Relaxed point defects in N3Be12C9B3GeSi8 (P63cm)

Each is one defect in a periodic cell, named by the atoms that it adds and removes. Nearby atoms may have rearranged, and its site needn't be the most stable one. Unless it was free, the lattice is the bulk crystal's, which may come from another functional.

One interstitial H atom (B18Be72C54Ge6HN18Si48, charge +1), loosely relaxed in r2SCAN:
217
Lattice="8.068 4.6581 0 0 9.3161 0 0 0 25.1731" pbc="T T T"
N 5.37 6.231 0.009
N 2.704 7.762 -0.001
N 8.044 7.777 0.008
N 8.051 10.847 0
N 2.697 10.871 0.003
N 5.366 12.412 0.003
Be 1.804 3.112 0.391
Be 4.473 4.653 0.391
Be 1.811 6.179 0.396
Be 4.472 7.786 0.392
Be 7.161 9.336 0.392
Be 1.95 9.359 0.429
Be 4.482 10.874 0.387
Be 7.063 12.317 0.424
Be 6.983 6.532 0.473
Be 2.702 1.582 1.714
Be 0.038 3.149 1.723
Be 5.347 3.108 1.714
Be 2.69 4.655 1.701
Be 8.061 4.67 1.658
Be 0.006 6.202 1.707
Be 5.318 6.2 1.725
Be 2.691 7.749 1.709
Be 5.373 9.326 1.694
C 1.795 3.118 2.308
C 4.471 4.663 2.308
C 1.791 6.215 2.302
C 7.169 6.216 2.253
C 4.477 7.769 2.309
C 1.796 9.328 2.292
C 7.17 9.325 2.309
C 4.479 10.876 2.309
C 7.161 12.427 2.295
Be 0.901 1.56 2.917
Be 3.581 3.119 2.946
Be 0.903 4.677 2.946
Be 6.271 4.66 2.917
Be 3.569 6.216 2.947
Be 0.888 7.78 2.921
Be 6.267 7.783 2.92
Be 3.586 9.325 2.933
Be 6.271 10.877 2.933
Be 1.788 3.11 4.182
Be 4.48 4.663 4.181
Be 1.786 6.221 4.179
Be 7.168 6.215 4.156
Be 4.477 7.766 4.179
Be 1.795 9.321 4.166
Be 7.171 9.322 4.176
Be 4.479 10.874 4.177
Be 7.165 12.422 4.168
B 0.907 1.588 4.915
B 3.601 3.093 4.93
B 0.866 4.674 4.929
B 6.247 4.674 4.916
B 3.597 6.248 4.928
B 6.293 7.746 4.917
B 0.91 7.754 4.92
B 3.555 9.33 4.926
B 6.288 10.906 4.926
Si 2.689 1.562 5.768
Si 5.379 3.117 5.768
Ge 2.688 4.67 5.818
Ge 8.066 4.67 5.812
Si -0.001 6.224 5.77
Si 5.381 6.221 5.767
Si 2.686 7.777 5.77
Si 8.065 7.774 5.767
Ge 5.378 9.326 5.81
C 2.69 1.565 7.681
C 0 3.12 7.681
C 5.379 3.122 7.681
C 0.003 6.226 7.683
C 5.381 6.223 7.68
C 2.688 7.779 7.682
C 0.001 0.014 7.779
C 2.691 4.672 7.782
C 5.381 9.329 7.777
Si 0.901 1.573 8.321
Si 3.59 3.106 8.324
Si 0.887 4.668 8.323
Si 6.266 4.669 8.324
Si 3.591 6.231 8.321
Si 0.901 7.766 8.325
Si 6.28 7.764 8.323
Si 3.577 9.326 8.323
Si 6.281 10.889 8.32
C 0.9 1.562 10.219
C 3.587 3.1 10.223
C 0.888 4.657 10.221
C 6.267 4.658 10.222
C 3.589 6.22 10.219
C 0.897 7.759 10.223
C 6.276 7.758 10.221
C 3.578 9.316 10.221
C 6.279 10.878 10.218
Si 0.001 0.007 10.83
Si 2.689 1.555 10.84
Si 5.378 3.109 10.84
Si 2.69 4.665 10.829
Si 0 6.213 10.84
Si 5.379 6.214 10.84
Si 2.688 7.767 10.84
Si 8.066 7.767 10.84
Si 5.38 9.322 10.83
N 0.002 0.008 12.579
N 2.692 1.561 12.585
N 0.002 3.113 12.585
N 5.381 3.113 12.585
N 2.692 4.666 12.578
N 0.002 6.219 12.585
N 5.381 6.219 12.585
N 2.692 7.772 12.585
N 5.381 9.324 12.578
Be 0.896 1.552 12.969
Be 3.586 3.106 12.97
Be 0.897 4.658 12.969
Be 6.276 4.658 12.969
Be 3.586 6.21 12.969
Be 0.896 7.764 12.969
Be 6.275 7.764 12.969
Be 3.586 9.316 12.97
Be 6.275 10.868 12.969
Be 0.001 0.002 14.27
Be 2.69 1.555 14.273
Be 0.001 3.107 14.273
Be 5.38 3.107 14.273
Be 2.691 4.66 14.27
Be 0.001 6.213 14.273
Be 5.38 6.213 14.273
Be 2.691 7.765 14.273
Be 5.38 9.318 14.271
C 0.897 1.551 14.891
C 3.586 3.107 14.889
C 0.899 4.658 14.889
C 6.277 4.658 14.89
C 3.586 6.21 14.889
C 0.897 7.765 14.889
C 6.276 7.764 14.889
C 3.588 9.316 14.89
C 6.276 10.868 14.891
Be 1.792 3.102 15.499
Be 4.482 4.656 15.499
Be 1.793 6.208 15.498
Be 7.171 6.207 15.499
Be 4.483 7.76 15.5
Be 1.793 9.313 15.5
Be 7.172 9.312 15.5
Be 4.482 10.866 15.499
Be 7.172 12.418 15.5
Be 0.899 1.556 16.743
Be 3.587 3.106 16.74
Be 0.896 4.659 16.739
Be 6.275 4.659 16.74
Be 3.588 6.213 16.741
Be 0.899 7.763 16.74
Be 6.278 7.763 16.74
Be 3.586 9.317 16.74
Be 6.277 10.871 16.743
B 1.777 3.074 17.514
B 4.512 4.651 17.514
B 1.776 6.229 17.511
B 7.154 6.229 17.515
B 4.469 7.729 17.514
B 1.824 9.307 17.515
B 7.202 9.305 17.514
B 4.465 10.888 17.511
B 7.157 12.388 17.515
Si 0.003 6.199 18.344
Si 5.381 6.202 18.349
Si 2.688 7.752 18.344
Si 8.065 7.754 18.348
Si 2.691 10.863 18.343
Si 5.373 12.415 18.343
Ge 2.688 4.653 18.394
Ge -0.001 9.31 18.389
Ge 5.378 9.309 18.39
C 0 3.093 20.281
C 5.38 6.195 20.282
C 2.688 7.754 20.271
C 2.692 10.862 20.267
C 8.066 10.853 20.27
C 5.372 12.409 20.269
C 2.686 4.644 20.376
C 0.001 9.298 20.372
C 5.378 9.302 20.37
Si 1.789 3.086 20.904
Si 4.489 4.647 20.902
Si 1.788 6.212 20.893
Si 7.171 6.207 20.894
Si 4.477 7.745 20.895
Si 1.812 9.314 20.884
Si 7.18 9.306 20.899
Si 4.477 10.867 20.896
Si 7.158 12.395 20.882
C 1.791 3.093 22.82
C 4.488 4.657 22.819
C 1.794 6.219 22.81
C 7.176 6.209 22.832
C 4.486 7.748 22.807
C 1.81 9.313 22.79
C 7.175 9.31 22.811
C 4.484 10.875 22.809
C 7.167 12.399 22.788
Si 0.008 9.291 23.329
Si 0.003 3.106 23.42
Si 2.685 4.653 23.41
Si 0 6.193 23.41
Si 5.378 6.203 23.42
Si 2.702 7.76 23.408
Si 5.374 9.31 23.41
Si 2.696 10.861 23.413
Si 5.379 12.418 23.414
H 0.677 8.178 25.069
N 0.138 9.059 25.114
N 2.688 4.651 25.17
N 5.372 9.315 25.169

One interstitial H atom (B18Be72C54Ge6HN18Si48, charge -1), loosely relaxed in r2SCAN:
217
Lattice="8.068 4.6581 0 0 9.3161 0 0 0 25.1731" pbc="T T T"
N 5.376 6.207 0
N 2.686 7.757 0.003
N 8.064 7.758 0.002
N 2.686 10.863 0.003
N 8.064 10.862 0.002
N 5.377 12.413 0
Be 1.791 3.108 0.398
Be 4.481 4.66 0.397
Be 1.791 6.211 0.398
Be 7.171 6.213 0.398
Be 4.482 7.766 0.397
Be 1.791 9.317 0.398
Be 7.17 9.317 0.398
Be 4.482 10.869 0.398
Be 7.171 12.422 0.397
Be 2.687 1.551 1.699
Be 2.686 4.657 1.693
Be 8.067 4.656 1.697
Be 5.377 6.211 1.695
Be 2.687 7.762 1.699
Be 8.066 7.762 1.699
Be 5.377 9.315 1.696
Be 8.065 10.867 1.698
Be 5.377 12.419 1.695
C 1.791 3.109 2.301
C 4.48 4.66 2.287
C 1.791 6.209 2.299
C 7.17 6.212 2.301
C 4.483 7.766 2.301
C 1.789 9.317 2.3
C 7.168 9.317 2.305
C 4.482 10.869 2.3
C 7.17 12.422 2.301
Be 0.895 1.557 2.929
Be 3.586 3.11 2.922
Be 0.892 4.661 2.931
Be 6.272 4.661 2.923
Be 3.587 6.212 2.922
Be 0.895 7.764 2.928
Be 6.275 7.769 2.931
Be 3.585 9.319 2.928
Be 6.275 10.87 2.931
Be 4.482 4.658 4.146
Be 1.787 3.105 4.172
Be 1.787 6.206 4.17
Be 7.168 6.215 4.171
Be 4.483 7.764 4.173
Be 1.792 9.314 4.172
Be 7.168 9.314 4.185
Be 4.483 10.865 4.17
Be 7.168 12.414 4.173
B 0.909 1.585 4.918
B 3.607 3.095 4.904
B 0.865 4.666 4.933
B 6.236 4.667 4.908
B 3.605 6.233 4.903
B 0.911 7.741 4.917
B 6.291 7.748 4.935
B 3.556 9.324 4.917
B 6.288 10.898 4.933
Si 2.697 1.571 5.75
Si 2.694 7.756 5.748
Si 0.002 3.108 5.789
Si 5.375 3.115 5.763
Ge 2.693 4.663 5.81
Ge 8.056 4.661 5.794
Si 0.002 6.219 5.788
Si 5.378 6.215 5.764
Ge 5.367 9.323 5.841
C 2.714 1.615 7.631
C 2.715 7.717 7.624
C 0.012 3.099 7.702
C 5.376 3.12 7.682
C 8.013 4.662 7.736
C 0.001 6.23 7.7
C 5.375 6.219 7.684
C 2.695 4.667 7.784
C 5.347 9.327 7.807
Si 0.956 1.477 8.344
Si 3.594 3.105 8.306
Si 0.881 4.665 8.313
Si 6.257 4.665 8.307
Si 3.59 6.224 8.306
Si 0.954 7.843 8.339
Si 6.28 7.766 8.317
Si 6.276 10.877 8.316
Si 3.443 9.323 8.355
H 1.826 9.321 8.903
C 3.592 3.1 10.223
C 0.89 4.659 10.229
C 6.268 4.659 10.223
C 3.588 6.218 10.223
C 0.899 7.75 10.248
C 6.282 7.756 10.232
C 6.28 10.876 10.232
C 0.897 1.568 10.253
C 3.6 9.319 10.264
Si 0.003 0.003 10.832
Si 2.694 1.556 10.847
Si 0.003 3.111 10.838
Si 5.381 3.109 10.833
Si 2.691 4.661 10.823
Si 0 6.212 10.836
Si 5.38 6.215 10.833
Si 2.694 7.771 10.845
Si 5.388 9.32 10.83
N -0.001 0.008 12.59
N 2.696 1.567 12.601
N 0.001 3.118 12.597
N 5.383 3.114 12.591
N 2.694 4.667 12.583
N 0.002 6.215 12.595
N 5.382 6.218 12.59
N 2.695 7.766 12.6
N 5.393 9.324 12.593
Be 0.897 1.556 12.962
Be 3.587 3.107 12.965
Be 0.895 4.659 12.964
Be 6.277 4.658 12.964
Be 3.586 6.211 12.964
Be 0.896 7.761 12.963
Be 6.279 7.768 12.966
Be 3.593 9.317 12.962
Be 6.279 10.866 12.965
Be 0.002 0.003 14.272
Be 2.692 1.556 14.276
Be 0.002 3.109 14.275
Be 5.381 3.108 14.272
Be 2.691 4.661 14.27
Be 0.002 6.213 14.274
Be 5.381 6.214 14.272
Be 2.692 7.767 14.276
Be 5.383 9.319 14.273
C 0.897 1.554 14.9
C 3.588 3.11 14.899
C 0.901 4.66 14.899
C 6.278 4.66 14.898
C 3.588 6.21 14.9
C 0.897 7.766 14.899
C 6.277 7.766 14.9
C 3.59 9.318 14.9
C 6.277 10.87 14.901
Be 1.794 3.104 15.506
Be 4.483 4.656 15.505
Be 1.794 6.209 15.505
Be 7.172 6.21 15.505
Be 4.483 7.761 15.506
Be 1.794 9.315 15.505
Be 7.173 9.315 15.506
Be 4.483 10.868 15.505
Be 7.172 12.42 15.506
Be 0.899 1.557 16.748
Be 3.589 3.108 16.746
Be 0.897 4.661 16.746
Be 6.275 4.661 16.746
Be 3.589 6.215 16.748
Be 0.899 7.766 16.746
Be 6.278 7.765 16.746
Be 3.586 9.319 16.746
Be 6.278 10.874 16.748
B 1.778 3.075 17.519
B 4.512 4.651 17.52
B 1.775 6.232 17.52
B 7.154 6.232 17.52
B 4.467 7.733 17.519
B 1.823 9.309 17.52
B 7.202 9.309 17.519
B 4.464 10.891 17.52
B 7.157 12.392 17.519
Ge 2.689 4.654 18.395
Si 0 6.205 18.351
Si 5.379 6.205 18.352
Si 2.687 7.759 18.352
Si 8.065 7.758 18.352
Ge -0.001 9.312 18.396
Ge 5.378 9.312 18.395
Si 2.69 10.863 18.352
Si 5.376 12.417 18.352
C 5.375 6.202 20.274
C 2.687 7.754 20.274
C 8.066 7.754 20.274
C 2.686 10.86 20.274
C 8.064 10.86 20.274
C 5.376 12.412 20.274
C 2.687 4.65 20.372
C 5.377 9.308 20.371
C 8.066 13.966 20.372
Si 1.786 3.092 20.912
Si 4.491 4.652 20.912
Si 1.785 6.214 20.912
Si 7.164 6.214 20.912
Si 4.475 7.75 20.912
Si 1.802 9.31 20.912
Si 7.181 9.31 20.912
Si 4.474 10.872 20.912
Si 7.165 12.408 20.912
C 1.79 3.101 22.812
C 4.49 4.659 22.812
C 1.788 6.219 22.812
C 7.167 6.219 22.812
C 4.479 7.76 22.812
C 1.801 9.317 22.812
C 7.179 9.316 22.812
C 4.477 10.877 22.812
C 7.169 12.418 22.812
Si 2.687 1.551 23.434
Si 2.688 4.657 23.423
Si 8.067 4.657 23.424
Si 5.377 6.209 23.432
Si 2.688 7.761 23.433
Si 8.067 7.761 23.433
Si 5.378 9.315 23.423
Si 8.066 10.867 23.433
Si 5.378 12.419 23.432
N 2.684 4.651 25.167
N 5.376 9.31 25.169
N 8.064 13.968 25.169
